Relaxed point defects in Ga3InTe4 (P3m1)

Each is one defect in a periodic cell, named by the atoms that it adds and removes. Nearby atoms may have rearranged, and its site needn't be the most stable one. Unless it was free, the lattice is the bulk crystal's, which may come from another functional.

One interstitial In atom (Ga21In8Te28, charge +2, atomic moments summing to 0.6 μB), relaxed in r2SCAN+rVV10:
57
Lattice="8.2437 7.1392 0 -2.0609 10.7089 0 0 0 17.2416" pbc="T T T"
Te 0.049 4.736 1.78
Te 4.158 4.787 1.778
Te 2.053 8.318 1.77
Te 4.152 11.902 1.773
Te 6.193 8.336 1.942
Te 0.041 11.898 1.927
Te 6.206 15.457 1.937
Ga 2.075 5.948 3.046
Ga 0.023 2.431 3.127
Ga 6.151 5.929 3.129
Ga 0.059 9.495 3.125
Ga 4.024 9.558 3.057
Ga 6.215 12.986 3.06
Ga 2.161 13.155 3.059
Ga 0.024 2.402 5.549
Ga 2.074 5.959 5.482
Ga 0.039 9.51 5.548
Ga 4.123 9.523 5.497
Ga 2.072 13.096 5.498
Ga 6.211 13.092 5.501
Ga 6.184 5.948 5.551
Te 0.035 4.781 6.746
Te 4.127 4.751 6.736
Te 6.202 8.345 6.724
Te 0.039 11.899 6.736
Te 4.152 11.905 6.705
Te 6.213 15.46 6.732
Te 2.108 8.315 6.753
Te 4.082 9.552 10.049
Te -0.034 2.395 10.09
Te 2.029 5.948 10.064
Te 6.137 5.956 10.08
Te -0.026 9.508 10.097
Te 2.054 13.091 10.06
Te 6.129 13.075 10.057
Ga 4.096 4.748 11.294
Ga -0.033 4.779 11.29
Ga 2.071 8.324 11.288
Ga 6.136 8.345 11.278
Ga 0.002 11.91 11.271
Ga 4.102 11.897 11.35
Ga 6.149 15.446 11.277
In 3.985 4.672 13.904
In -0.045 4.931 13.898
In 2.213 8.269 13.896
In 6.108 8.373 13.87
In 0.041 11.933 13.859
In 6.134 15.411 13.866
In 4.094 11.897 13.967
Te -0.021 2.431 15.292
Te 6.115 5.95 15.319
Te 0.014 9.492 15.268
Te 2.033 5.953 15.474
Te 4.124 9.528 15.501
Te 2.025 13.073 15.488
Te 6.129 13.113 15.481
In -2.046 10.711 17.158

One interstitial Ga atom (Ga22In7Te28, charge +3), relaxed in r2SCAN+rVV10:
57
Lattice="8.2437 7.1392 0 -2.0609 10.7089 0 0 0 17.2416" pbc="T T T"
Te 0.033 4.772 1.707
Te 4.169 4.763 1.717
Te 2.095 8.307 1.729
Te 6.192 8.327 1.723
Te 4.163 11.886 1.707
Te 6.198 15.46 1.708
Te 0.024 11.896 2.144
Ga 2.089 5.923 2.988
Ga 6.212 5.963 2.99
Ga 4.118 9.524 2.989
Ga 6.196 13.086 2.974
Ga -0.182 2.501 3.056
Ga 0.01 9.289 3.056
Ga 2.274 13.196 3.054
Ga 2.079 5.949 5.424
Ga 6.197 5.958 5.427
Ga 4.139 9.518 5.425
Ga 6.198 13.083 5.42
Ga -0.024 2.407 5.488
Ga 0.016 9.472 5.491
Ga 2.122 13.102 5.488
Te 0.029 11.895 6.612
Te 0.032 4.784 6.679
Te 4.15 4.774 6.675
Te 2.116 8.314 6.68
Te 6.193 8.319 6.687
Te 4.178 11.876 6.685
Te 6.183 15.45 6.674
Te -0.095 2.419 10.064
Te -0.03 9.456 10.056
Te 4.088 9.509 10.138
Te 2.073 13.129 10.068
Te 6.135 5.949 10.155
Te 2.016 5.968 10.166
Te 6.152 13.096 10.174
Ga -0.031 11.896 11.073
Ga 4.085 11.888 11.346
Ga -0.016 4.744 11.383
Ga 4.081 4.75 11.38
Ga 6.175 8.328 11.371
Ga 2.034 8.356 11.384
Ga 6.169 15.491 11.361
In -0.04 11.882 13.651
In 0.006 4.892 13.996
In 4.001 4.867 14.001
In 6.126 8.196 13.995
In 2.167 8.366 14.009
In 4.213 11.791 13.956
In 6.025 15.444 13.976
Te 0.019 2.363 15.425
Te -0.051 9.575 15.441
Te 1.985 13.038 15.381
Te 6.137 13.101 15.524
Te 6.102 5.891 15.575
Te 2.001 6.022 15.583
Te 4.176 9.52 15.567
Ga -0.008 11.91 16.776

One interstitial Ga atom (Ga22In7Te28, charge -1), relaxed in r2SCAN+rVV10:
57
Lattice="8.2437 7.1392 0 -2.0609 10.7089 0 0 0 17.2416" pbc="T T T"
Te 0.079 4.694 1.735
Te 4.201 4.689 1.735
Te 2.139 8.252 1.741
Te 6.267 8.253 1.73
Te 0.086 11.826 1.729
Te 6.267 15.398 1.735
Te 4.201 11.835 1.752
Ga 0.072 2.311 2.97
Ga 2.13 5.876 2.984
Ga 6.253 5.877 2.98
Ga 4.193 9.448 2.978
Ga 0.068 9.452 2.98
Ga 2.123 13.027 2.986
Ga 6.254 13.025 2.989
Ga 0.064 2.31 5.405
Ga 2.129 5.886 5.418
Ga 6.264 5.89 5.416
Ga 0.073 9.444 5.414
Ga 4.196 9.446 5.413
Ga 2.126 13.028 5.42
Ga 6.253 13.023 5.423
Te 0.085 4.681 6.661
Te 4.211 4.704 6.654
Te 2.148 8.262 6.666
Te 6.27 8.264 6.665
Te 0.073 11.823 6.65
Te 4.2 11.825 6.655
Te 6.27 15.401 6.668
Te 6.176 12.962 10.02
Te 1.893 13.221 9.974
Te 2.078 6.024 10.117
Te 6.187 5.981 10.203
Te -0.046 9.499 10.178
Te 4.04 9.569 10.151
Te -0.067 2.366 10.278
Ga 3.928 12.018 11.228
Ga 6.126 15.283 11.285
Ga 0.039 4.811 11.397
Ga 4.126 4.806 11.366
Ga 2.055 8.367 11.403
Ga 0.051 11.909 11.408
Ga 5.989 10.058 12.096
Ga 7.604 7.385 12.216
In 4.15 11.882 13.871
In 6.116 15.508 13.91
In -0.093 4.737 14.01
In 4.071 4.715 13.98
In 2.031 8.317 14.008
In -0.078 11.861 14.015
In 6.018 8.299 14.213
Te 2.04 13.049 15.45
Te 2.022 5.926 15.477
Te -0.078 9.472 15.482
Te 6.108 13.108 15.469
Te -0.023 2.391 15.567
Te 6.112 5.848 15.569
Te 3.966 9.609 15.587

One interstitial Ga atom (Ga22In7Te28, charge -3), relaxed in r2SCAN+rVV10:
57
Lattice="8.2437 7.1392 0 -2.0609 10.7089 0 0 0 17.2416" pbc="T T T"
Te 4.233 11.875 1.738
Te 4.148 4.723 1.759
Te 0.063 4.75 1.842
Te 2.084 8.312 1.775
Te 6.243 8.282 1.781
Te -0.022 11.843 1.776
Te 6.196 15.374 1.826
Ga 0.02 2.358 3.039
Ga 2.134 5.93 3.045
Ga 6.173 5.886 3.041
Ga 0.013 9.464 3.014
Ga 4.13 9.491 3.023
Ga 2.132 12.982 3.005
Ga 6.211 13.012 3.097
Ga 0.041 9.53 5.446
Ga 0.016 2.368 5.476
Ga 2.132 5.966 5.488
Ga 6.2 5.956 5.487
Ga 4.12 9.561 5.479
Ga 2.135 13.093 5.466
Ga 6.197 13.073 5.533
Te 0.071 4.756 6.7
Te 2.072 8.353 6.74
Te 6.21 8.354 6.722
Te 0.041 11.903 6.691
Te 6.244 15.496 6.706
Te 4.176 4.763 6.758
Te 4.171 11.906 6.806
Te 2.31 6.126 9.733
Te 5.929 13.263 9.922
Te -0.001 2.601 10.106
Te 6.147 6.076 10.203
Te -0.046 9.568 10.184
Te 4.192 9.667 10.167
Te 1.978 13.074 10.209
Ga 0.036 5.38 11.225
Ga 2.132 8.32 11.217
Ga 4.021 4.838 11.301
Ga 6.135 15.491 11.34
Ga 6.298 8.507 11.391
Ga -0.158 12.014 11.401
Ga 4.151 12.01 11.415
In -0.337 4.442 13.747
In 2.029 8.124 13.819
In 3.971 4.813 13.918
In 6.201 15.258 13.945
In 6.327 8.429 14.012
In -0.168 11.916 14.03
In 4.145 11.875 14.024
Te 1.789 5.791 15.358
Te 6.178 5.896 15.372
Te 0.008 9.437 15.396
Te 4.055 9.384 15.364
Te 2.006 13.086 15.388
Te 6.128 13.022 15.625
Te 0.001 2.315 15.846
Ga 6.16 17.691 17.139

One interstitial Ga atom (Ga22In7Te28, charge +2, atomic moments summing to 0.6 μB), relaxed in r2SCAN+rVV10:
57
Lattice="8.2437 7.1392 0 -2.0609 10.7089 0 0 0 17.2416" pbc="T T T"
Te 0.046 4.745 1.74
Te 4.179 4.748 1.742
Te 6.214 8.325 1.747
Te 4.159 11.884 1.736
Te 6.213 15.462 1.743
Te 2.096 8.307 1.757
Te 0.044 11.889 2.348
Ga 2.1 5.918 3.002
Ga 6.215 5.957 3.008
Ga 4.135 9.514 3.003
Ga 6.207 13.077 2.985
Ga -0.17 2.488 3.123
Ga 0.022 9.277 3.122
Ga 2.293 13.2 3.124
Ga 2.095 5.939 5.438
Ga 6.202 5.953 5.446
Ga 4.146 9.51 5.441
Ga 6.205 13.081 5.431
Ga -0.025 2.418 5.542
Ga 0.02 9.449 5.543
Ga 2.147 13.104 5.544
Te 0.041 4.805 6.711
Te 4.161 4.78 6.712
Te 2.13 8.3 6.707
Te 6.195 8.311 6.715
Te 0.036 11.889 6.65
Te 4.201 11.863 6.715
Te 6.175 15.437 6.708
Te -0.089 2.414 10.046
Te -0.04 9.472 10.042
Te 2.02 5.959 10.099
Te 6.146 5.957 10.103
Te 4.073 9.522 10.085
Te 2.068 13.119 10.063
Te 6.137 13.104 10.106
Ga -0.034 11.899 11.118
Ga -0.029 4.768 11.323
Ga 4.092 4.767 11.329
Ga 2.034 8.34 11.333
Ga 6.144 8.335 11.32
Ga 4.102 11.888 11.329
Ga 6.16 15.481 11.332
In -0.05 11.893 13.689
In -0.029 4.868 13.93
In 4.037 4.864 13.942
In 6.081 8.248 13.933
In 4.176 11.821 13.938
In 6.056 15.452 13.942
In 2.121 8.342 13.952
Te -0.043 2.382 15.333
Te 2.001 13.074 15.328
Te -0.049 9.55 15.38
Te 6.113 5.927 15.507
Te 1.997 5.99 15.503
Te 4.12 9.517 15.522
Te 6.135 13.106 15.483
Ga -0.041 11.938 16.879

One interstitial Ga atom (Ga22In7Te28, charge -2, atomic moments summing to 0.6 μB), relaxed in r2SCAN+rVV10:
57
Lattice="8.2437 7.1392 0 -2.0609 10.7089 0 0 0 17.2416" pbc="T T T"
Te 4.147 4.716 1.746
Te 2.079 8.275 1.75
Te 0.06 4.716 1.824
Te 6.219 8.273 1.809
Te 0.02 11.84 1.785
Te 4.185 11.854 1.755
Te 6.204 15.379 1.819
Ga 0.031 2.336 3.046
Ga 2.118 5.91 3.039
Ga 6.177 5.869 3.039
Ga 0.025 9.453 3.011
Ga 4.096 9.479 3.017
Ga 2.127 13.03 3.016
Ga 6.209 13.001 3.063
Ga 0.037 9.5 5.44
Ga 0.032 2.343 5.483
Ga 2.122 5.929 5.481
Ga 6.21 5.913 5.481
Ga 4.143 9.519 5.463
Ga 2.121 13.055 5.465
Ga 6.212 13.053 5.497
Te 0.064 4.733 6.708
Te 4.178 4.717 6.733
Te 2.09 8.328 6.707
Te 6.217 8.311 6.708
Te 0.051 11.868 6.7
Te 6.247 15.456 6.705
Te 4.179 11.872 6.755
Te 2.375 6.155 9.771
Te 6.009 13.248 9.971
Te 0.025 2.56 10.106
Te 6.224 6.069 10.188
Te -0.014 9.582 10.221
Te 4.204 9.687 10.205
Te 2.027 13.108 10.217
Ga 0.124 5.263 11.205
Ga 4.116 4.856 11.293
Ga 2.158 8.348 11.257
Ga 6.304 8.499 11.394
Ga -0.095 12.026 11.403
Ga 6.177 15.484 11.386
Ga 4.206 12.025 11.461
In -0.668 4.471 13.658
In 3.927 4.805 13.895
In 2.058 8.155 13.851
In 6.259 8.449 14.007
In -0.131 11.969 14.02
In 6.138 15.322 14.007
In 4.162 11.922 14.075
Te 1.676 5.762 15.213
Te 6.089 5.947 15.396
Te 4.032 9.434 15.423
Te 0.011 9.491 15.38
Te 2 13.133 15.424
Te 6.083 13.123 15.734
Te -0.021 2.384 15.753
Ga 6.146 17.769 17.099

One interstitial Te atom (Ga21In7Te29, charge +2), relaxed in r2SCAN+rVV10:
57
Lattice="8.2437 7.1392 0 -2.0609 10.7089 0 0 0 17.2416" pbc="T T T"
Te 0.059 4.818 1.791
Te 4.187 4.808 1.827
Te 2.111 8.347 1.776
Te 6.215 8.347 1.785
Te 6.232 15.513 1.776
Te 0.046 11.949 2.022
Te 4.212 11.915 2.052
Ga -0.094 2.498 3.066
Ga 2.121 5.985 3.059
Ga 6.23 5.986 3.065
Ga 0.052 9.446 3.075
Ga 4.146 9.438 3.1
Ga 6.334 13.217 3.099
Ga 2.119 13.246 3.229
Ga 0.055 2.399 5.513
Ga 2.117 5.994 5.491
Ga 6.213 5.961 5.49
Ga 0.048 9.532 5.517
Ga 4.141 9.528 5.529
Ga 6.218 13.128 5.535
Ga 2.102 13.156 5.639
Te 0.068 4.787 6.697
Te 6.241 8.346 6.698
Te 6.224 15.505 6.735
Te 4.168 4.836 6.794
Te 2.104 8.341 6.765
Te 0.035 11.906 6.753
Te 4.193 11.905 6.752
Te -0.126 2.426 10.044
Te 6.192 13.1 10.04
Te 1.976 5.959 10.114
Te 6.186 5.968 10.108
Te -0.052 9.448 10.059
Te 4.076 9.422 10.071
Te 2.006 13.079 10.23
Ga -0.17 11.837 11.194
Ga 4.19 11.817 11.198
Ga 4.095 4.843 11.303
Ga -0.044 4.751 11.383
Ga 2.015 8.329 11.385
Ga 6.167 8.32 11.394
Ga 6.153 15.432 11.36
In -0.468 11.648 13.753
In 4.429 11.673 13.771
In 4.081 5.082 13.887
In -0.039 4.756 14.006
In 6.17 8.288 14.037
In 1.999 8.355 14.007
In 6.115 15.401 13.981
Te 1.962 12.992 14.427
Te -0.015 2.381 15.532
Te 2.005 5.948 15.519
Te 6.149 5.891 15.544
Te -0.103 9.505 15.499
Te 4.091 9.507 15.503
Te 6.099 13.056 15.53
Te 2.089 12.274 17.095

One interstitial Te atom (Ga21In7Te29, charge +4), relaxed in r2SCAN+rVV10:
57
Lattice="8.2437 7.1392 0 -2.0609 10.7089 0 0 0 17.2416" pbc="T T T"
Te 0.055 4.735 1.729
Te 4.155 4.817 1.736
Te 2.03 8.312 1.72
Te 4.141 11.917 1.695
Te 6.211 8.325 1.921
Te -0.004 11.881 1.911
Te 6.19 15.493 1.908
Ga 2.066 5.952 3.015
Ga 3.992 9.576 2.966
Ga 6.219 12.963 2.983
Ga 2.163 13.186 2.971
Ga 0.011 2.459 3.121
Ga 6.136 5.927 3.123
Ga 0.06 9.476 3.111
Ga 4.152 9.496 5.424
Ga 2.01 13.086 5.437
Ga 6.207 13.145 5.438
Ga -0.001 2.412 5.543
Ga 2.062 5.963 5.456
Ga 0.031 9.516 5.532
Ga 6.17 5.961 5.551
Te 4.138 11.907 6.561
Te 4.113 4.729 6.688
Te 0.002 4.805 6.7
Te 2.125 8.332 6.696
Te 6.185 8.354 6.718
Te 0.017 11.903 6.708
Te 6.206 15.47 6.709
Te 2.051 5.96 10.044
Te -0.02 2.354 10.114
Te 6.176 5.971 10.131
Te -0.017 9.527 10.146
Te 4.115 9.543 10.11
Te 2.053 13.046 10.099
Te 6.107 13.092 10.083
Ga 4.12 4.735 11.238
Ga -0.025 4.762 11.2
Ga 2.072 8.319 11.287
Ga 6.18 15.447 11.335
Ga 6.16 8.348 11.36
Ga 0.001 11.91 11.365
Ga 4.11 11.888 11.406
In 3.922 4.609 13.843
In -0.059 5.029 13.799
In 2.281 8.196 13.894
In 6.173 15.419 13.938
In 6.134 8.386 13.97
In 0.043 11.94 13.978
In 4.102 11.877 14.024
Te 6.106 5.917 15.431
Te 0.062 9.478 15.448
Te -0.013 2.481 15.518
Te 2.024 5.88 15.491
Te 6.181 13.067 15.522
Te 4.083 9.499 15.583
Te 2.07 13.117 15.556
Te 8.23 7.167 17.07

One interstitial Te atom (Ga21In7Te29, charge -2), loosely relaxed in r2SCAN+rVV10:
57
Lattice="8.2437 7.1392 0 -2.0609 10.7089 0 0 0 17.2416" pbc="T T T"
Te 0.033 4.772 1.745
Te 4.12 4.749 1.756
Te 2.112 8.309 1.751
Te 6.19 8.378 1.778
Te 0.008 11.946 1.785
Te 4.096 11.904 1.753
Te 6.197 15.479 1.892
Ga -0.001 2.411 3.018
Ga 2.066 5.947 3.027
Ga 6.117 5.995 3.016
Ga 4.107 9.541 3.013
Ga 0.079 9.554 3.02
Ga 6.176 13.018 3.004
Ga 2.057 13.117 3.036
Ga 0.005 2.411 5.442
Ga 4.11 9.54 5.448
Ga 6.178 13.036 5.443
Ga 2.063 5.951 5.461
Ga 6.142 5.988 5.453
Ga 0.066 9.544 5.464
Ga 2.07 13.12 5.461
Te 6.196 15.476 6.586
Te 0.016 4.776 6.709
Te 4.129 4.77 6.709
Te 2.117 8.323 6.718
Te 6.195 8.384 6.67
Te 0.008 11.949 6.677
Te 4.122 11.905 6.71
Te 5.829 6.198 9.706
Te 0.302 9.714 9.707
Te 6.195 12.999 9.793
Te -0.003 2.407 10.194
Te 1.981 5.999 10.231
Te 4.086 9.644 10.182
Te 2.075 13.25 10.17
Ga 6.163 15.683 10.354
Ga -0.152 4.863 11.333
Ga 4.213 4.937 11.343
Ga 6.124 8.323 11.284
Ga 1.957 8.461 11.331
Ga 0.08 11.859 11.257
Ga 4.226 12.088 11.297
Te 6.101 16.144 12.912
In -0.069 11.589 13.842
In -0.159 4.796 13.926
In 6.253 8 13.865
In 1.857 8.424 13.95
In 4.261 12.02 13.901
In 4.348 4.867 13.951
Te 4.143 9.52 15.19
Te 2.043 13.11 15.223
Te -0.002 2.301 15.256
Te 2.019 5.941 15.263
In 6.189 15.524 15.621
Te 6.179 12.782 15.859
Te 5.818 6.156 16.021
Te 0.344 9.747 15.977

One interstitial Te atom (Ga21In7Te29, charge -4), relaxed in r2SCAN+rVV10:
57
Lattice="8.2437 7.1392 0 -2.0609 10.7089 0 0 0 17.2416" pbc="T T T"
Te 6.122 8.288 1.843
Te 0.219 4.754 1.885
Te 4.155 5.005 1.876
Te 1.984 8.448 1.862
Te 6.192 15.289 1.867
Te -0.427 11.739 1.985
Te 4.569 11.689 1.995
Ga 2.067 12.958 2.384
Ga 6.271 5.93 3.074
Ga 2.141 6.085 3.131
Ga 4.116 9.377 3.142
Ga -0.201 2.416 3.169
Ga -0.145 9.439 3.158
Ga 6.43 12.998 3.203
Ga 2.083 13.074 4.978
Ga 2.082 6.018 5.544
Ga 6.249 5.971 5.495
Ga 4.141 9.463 5.549
Ga -0.068 2.437 5.574
Ga -0.016 9.477 5.57
Ga 6.3 13.115 5.604
Te 4.176 4.692 6.569
Te 4.123 11.92 6.583
Te 0.071 11.954 6.582
Te 6.193 8.298 6.834
Te 0.102 4.772 6.866
Te 2.08 8.353 6.856
Te 6.189 15.479 6.866
Te 2.481 13.277 9.949
Te -0.218 2.568 10.045
Te 6.348 13.204 10.113
Te 2.101 5.982 10.211
Te 6.362 6.148 10.169
Te 4.121 9.479 10.195
Te 0.073 9.569 10.208
Ga 0.18 12.322 11.25
Ga 4.326 4.894 11.252
Ga 4.348 11.911 11.284
Ga 0.04 4.793 11.455
Ga 2.068 8.392 11.467
Ga 6.282 15.555 11.47
Ga 6.299 8.408 11.573
In -1.219 11.284 13.344
In 4.121 4.831 13.83
In 4.206 11.845 13.883
Te 1.58 12.786 14.007
In -0.066 4.637 14.095
In 1.944 8.341 14.077
In 6.208 15.37 14.094
In 6.088 8.357 14.222
Te 6.094 5.817 15.539
Te 2.08 5.875 15.466
Te -0.062 9.59 15.56
Te 3.963 9.604 15.576
Te 6.085 13.003 15.604
Te 0.023 2.319 15.657
Te 2.069 12.724 16.964

One interstitial Te atom (Ga21In7Te29, charge +1, atomic moments summing to 0.6 μB), loosely relaxed in r2SCAN+rVV10:
57
Lattice="8.2437 7.1392 0 -2.0609 10.7089 0 0 0 17.2416" pbc="T T T"
Te 0.06 4.781 1.834
Te 6.223 8.35 1.828
Te 2.101 8.362 1.823
Te 6.234 15.497 1.827
Te 4.173 4.806 1.87
Te 0.016 11.93 1.975
Te 4.205 11.908 2.048
Ga -0.035 2.438 3.12
Ga 2.101 5.992 3.08
Ga 6.226 5.983 3.085
Ga 0.034 9.5 3.109
Ga 4.151 9.462 3.123
Ga 6.308 13.166 3.122
Ga 2.082 13.178 3.186
Ga 0.024 2.41 5.547
Ga 2.101 5.985 5.51
Ga 6.209 5.973 5.511
Ga 0.034 9.535 5.539
Ga 4.146 9.519 5.548
Ga 6.227 13.122 5.547
Ga 2.082 13.137 5.602
Te 0.06 4.79 6.75
Te 4.163 4.812 6.79
Te 2.097 8.342 6.773
Te 6.228 8.34 6.757
Te 0.027 11.91 6.774
Te 4.177 11.909 6.754
Te 6.214 15.5 6.751
Te -0.127 2.416 10.042
Te 6.203 13.097 10.034
Te 1.966 5.969 10.091
Te 6.213 5.961 10.081
Te -0.05 9.431 10.061
Te 4.08 9.399 10.068
Te 2.004 13.078 10.235
Ga -0.182 11.818 11.191
Ga 4.205 11.801 11.178
Ga 4.099 4.88 11.262
Ga -0.034 4.742 11.377
Ga 2.017 8.321 11.394
Ga 6.173 8.298 11.401
Ga 6.154 15.421 11.375
In 4.451 11.657 13.744
In 4.079 5.144 13.839
In -0.485 11.637 13.75
In -0.036 4.753 14.005
In 6.163 8.285 14.05
In 1.996 8.35 14.019
In 6.132 15.411 14
Te 1.969 13.027 14.223
Te -0.011 2.379 15.536
Te 2.011 5.938 15.525
Te 6.137 5.88 15.545
Te -0.086 9.522 15.519
Te 4.087 9.517 15.499
Te 6.1 13.048 15.521
Te 2.227 12.504 16.856

One interstitial Te atom (Ga21In7Te29, charge +3, atomic moments summing to 0.6 μB), relaxed in r2SCAN+rVV10:
57
Lattice="8.2437 7.1392 0 -2.0609 10.7089 0 0 0 17.2416" pbc="T T T"
Te 0.151 4.773 1.747
Te 2.122 8.352 1.738
Te 4.224 11.966 1.729
Te 4.257 4.844 1.75
Te 6.317 8.369 1.943
Te 0.194 11.972 1.916
Te 6.301 15.551 1.955
Ga 2.174 5.986 3.027
Ga 4.075 9.624 2.99
Ga 6.309 12.985 3.01
Ga 0.168 2.476 3.114
Ga 6.213 5.967 3.149
Ga 0.177 9.582 3.119
Ga 2.259 13.233 3.063
Ga 4.234 9.548 5.442
Ga 0.101 2.444 5.535
Ga 2.158 5.999 5.467
Ga 0.116 9.567 5.537
Ga 2.143 13.152 5.504
Ga 6.283 13.172 5.464
Ga 6.247 5.992 5.571
Te 4.24 11.934 6.637
Te 0.094 4.835 6.701
Te 2.204 8.372 6.703
Te 6.278 8.396 6.717
Te 0.111 11.947 6.729
Te 6.293 15.509 6.719
Te 4.193 4.793 6.753
Te 1.955 5.935 10.041
Te -0.093 2.321 10.091
Te 6.085 5.923 10.113
Te -0.104 9.479 10.12
Te 4.026 9.507 10.095
Te 1.971 13.012 10.068
Te 6.046 13.046 10.073
Ga -0.097 4.716 11.22
Ga 4.01 4.691 11.237
Ga 1.983 8.293 11.288
Ga 6.08 8.307 11.327
Ga -0.076 11.862 11.33
Ga 6.092 15.404 11.315
Ga 4.026 11.86 11.376
In 3.856 4.586 13.828
In -0.152 4.97 13.823
In 2.181 8.173 13.897
In 6.024 8.315 13.926
In -0.056 11.878 13.936
In 6.024 15.376 13.909
In 3.987 11.852 13.99
Te 5.932 5.848 15.305
Te -0.128 2.386 15.45
Te -0.087 9.425 15.409
Te 1.927 5.86 15.47
Te 4.005 9.481 15.544
Te 1.939 13.049 15.518
Te 6.055 13.033 15.494
Te 8.221 7.137 17.129

In in place of one Ga atom (Ga20In8Te28, charge -2), relaxed in r2SCAN+rVV10:
56
Lattice="8.2437 7.1392 0 -2.0609 10.7089 0 0 0 17.2416" pbc="T T T"
Te 0.024 4.749 1.74
Te 4.146 4.746 1.734
Te 2.093 8.312 1.745
Te 6.205 8.307 1.721
Te 4.152 11.879 1.726
Te 6.197 15.448 1.738
Te 0.027 11.882 1.759
Ga -0.001 2.369 2.981
Ga 2.074 5.937 2.988
Ga 6.19 5.94 2.985
Ga 0.007 9.495 2.991
Ga 4.144 9.506 2.983
Ga 2.085 13.078 2.986
Ga 6.187 13.074 2.985
Ga 0.01 2.383 5.42
Ga 6.204 5.944 5.42
Ga 2.075 5.958 5.42
Ga 0.016 9.503 5.432
Ga 4.135 9.502 5.418
Ga 2.08 13.082 5.424
Ga 6.189 13.094 5.421
Te 0.026 4.766 6.661
Te 4.149 4.761 6.662
Te 2.094 8.323 6.688
Te 6.212 8.322 6.665
Te 0.025 11.893 6.663
Te 4.154 11.877 6.664
Te 6.206 15.464 6.683
Te -0.203 2.611 10.002
Te 2.156 13.249 10.025
Te 6.327 6.176 10.142
Te -0.001 9.618 10.117
Te 5.988 13.272 10.128
Te 2.068 5.991 10.217
Te 4.044 9.567 10.25
Ga -0.167 4.947 11.315
Ga 4.299 4.887 11.304
Ga 1.919 8.413 11.383
Ga 6.224 8.496 11.426
Ga 4.032 11.989 11.404
Ga 6.295 15.627 11.383
In 2.004 2.673 11.921
In 0.124 4.566 13.915
In 4.041 4.593 13.903
In 1.97 8.284 14
In 6.247 8.314 14.036
In 4.046 11.898 14.014
In 6.239 15.423 14.001
In -0.066 11.577 14.058
Te 6.142 5.856 15.404
Te 4.085 9.467 15.436
Te 6.212 12.98 15.395
Te 2.079 5.885 15.462
Te -0.008 2.317 15.637
Te 2.002 13.02 15.561
Te -0.026 9.317 15.738

In in place of one Te atom (Ga21In8Te27, charge +1), relaxed in r2SCAN+rVV10:
56
Lattice="8.2437 7.1392 0 -2.0609 10.7089 0 0 0 17.2416" pbc="T T T"
Te 4.191 4.755 1.691
Te 2.121 8.308 1.696
Te 4.162 11.885 1.691
Te 6.242 15.436 1.696
Te 0.061 4.731 1.829
Te 6.231 8.316 1.848
Te 0.063 11.875 1.849
Ga 6.24 5.872 2.987
Ga 2.16 5.959 2.984
Ga 0.042 9.433 2.988
Ga 4.106 9.547 2.992
Ga 2.152 13.122 2.987
Ga 6.173 13.083 2.981
Ga 0.045 2.363 3.118
Ga 2.12 5.94 5.42
Ga 6.225 5.914 5.422
Ga 0.047 9.49 5.422
Ga 4.143 9.522 5.428
Ga 2.121 13.082 5.424
Ga 6.214 13.081 5.418
Ga 0.051 2.363 5.531
Te 4.176 4.739 6.668
Te 0.056 4.782 6.658
Te 2.117 8.308 6.668
Te 6.205 8.294 6.652
Te 0.094 11.861 6.667
Te 4.183 11.889 6.675
Te 6.244 15.45 6.664
Te -0.06 2.426 9.855
Te 6.158 5.949 10.108
Te 2.006 5.989 10.1
Te -0.078 9.526 10.122
Te 4.021 9.564 10.138
Te 6.087 13.096 10.137
Te 2.012 13.171 10.156
Ga 6.2 8.387 11.21
Ga -0.123 11.976 11.21
Ga -0.047 4.718 11.264
Ga 4.086 4.853 11.39
Ga 1.99 8.342 11.369
Ga 4.045 11.924 11.418
Ga 6.142 15.458 11.394
In 6.513 8.584 13.808
In -0.344 12.157 13.826
In -0.105 4.279 13.854
In 4.118 4.972 14.004
In 1.965 8.305 13.983
In 3.951 11.873 14.035
In 6.216 15.386 14.007
Te 1.804 5.817 15.407
Te 6.299 6.156 15.405
Te 4.221 9.389 15.379
Te -0.067 9.735 15.405
Te 6.195 12.907 15.424
Te 1.848 13.214 15.399
In 0.05 2.263 16.774

In in place of one Te atom (Ga21In8Te27, charge +3), relaxed in r2SCAN+rVV10:
56
Lattice="8.2437 7.1392 0 -2.0609 10.7089 0 0 0 17.2416" pbc="T T T"
Te 4.179 4.794 1.594
Te 2.092 8.329 1.59
Te 4.107 11.906 1.579
Te 6.222 15.439 1.592
Te 0.036 4.686 1.716
Te 6.278 8.382 1.735
Te -0.035 11.939 1.714
Ga 6.245 5.904 2.866
Ga 2.139 5.978 2.865
Ga 0.01 9.458 2.859
Ga 4.08 9.573 2.866
Ga 6.128 13.08 2.856
Ga 2.104 13.157 2.859
Ga 0.027 2.393 3.104
Ga 2.059 5.957 5.311
Ga 6.199 5.971 5.312
Ga 0.011 9.544 5.303
Ga 4.138 9.533 5.315
Ga 2.059 13.091 5.306
Ga 6.199 13.088 5.302
Ga 0.018 2.395 5.521
Te 4.145 4.765 6.516
Te 2.084 8.338 6.527
Te 4.147 11.912 6.538
Te 6.215 15.472 6.518
Te 0.021 4.824 6.606
Te 6.165 8.312 6.603
Te 0.072 11.874 6.606
Te -0.02 2.388 9.995
Te 6.187 5.931 10.225
Te 2.035 5.964 10.213
Te -0.021 9.507 10.245
Te 4.073 9.522 10.247
Te 2.037 13.104 10.249
Te 6.1 13.071 10.233
Ga -0.027 4.689 11.296
Ga 6.241 8.361 11.297
Ga -0.091 11.941 11.333
Ga 4.111 4.786 11.466
Ga 2.043 8.315 11.493
Ga 4.076 11.881 11.525
Ga 6.184 15.435 11.484
In -0.066 4.572 13.947
In 6.398 8.421 13.957
In -0.224 12.044 14.002
In 4.126 4.874 14.074
In 2.023 8.307 14.1
In 4.003 11.844 14.134
In 6.237 15.392 14.094
Te 1.9 5.833 15.538
Te 6.275 6.043 15.521
Te 4.24 9.39 15.53
Te -0.033 9.645 15.548
Te 1.911 13.17 15.529
Te 6.195 12.937 15.552
In 0.027 2.356 16.726
